Relaxed point defects in ZrZn3 (Pm-3m)

Each is one defect in a periodic cell, named by the atoms that it adds and removes. Nearby atoms may have rearranged, and its site needn't be the most stable one. Unless it was free, the lattice is the bulk crystal's, which may come from another functional.

One interstitial H atom (HZn24Zr8), relaxed in r2SCAN with the lattice free:
33
Lattice="-8.1691 0.0088 0 0 0 7.9126 8.1603 8.1603 7.9125" pbc="T T T"
Zr -8.115 0.044 0.16
H -7.457 0.701 1.977
Zn -4.196 1.961 1.977
Zr -8.115 0.044 3.794
Zn -2.04 2.042 4.007
Zn -6.084 2.075 4.108
Zr 0.008 4.078 4.053
Zn -1.941 0.002 5.933
Zn 0.013 1.968 5.933
Zn -3.994 2.113 5.933
Zn -2.091 4.118 5.933
Zn 2.124 4.155 5.933
Zn 4.129 6.059 5.933
Zn -6.084 2.075 7.759
Zr 0.008 4.078 7.814
Zn -2.04 2.042 7.859
Zn -2.01 6.149 7.863
Zn 2.053 6.11 7.859
Zr -4.07 4.089 8.002
Zn -0.303 2.23 9.889
Zn 1.971 3.954 9.889
Zn -1.996 4.219 9.889
Zn -0.01 6.031 9.889
Zn 4.23 6.154 9.889
Zn 2.241 7.846 9.889
Zn 6.041 8.14 9.889
Zr -4.07 4.089 11.777
Zn -2.01 6.149 11.916
Zn 2.053 6.11 11.92
Zr 4.089 8.158 11.965
Zn 0.013 6.208 13.846
Zn 1.978 8.163 13.846
Zr 4.089 8.158 15.726
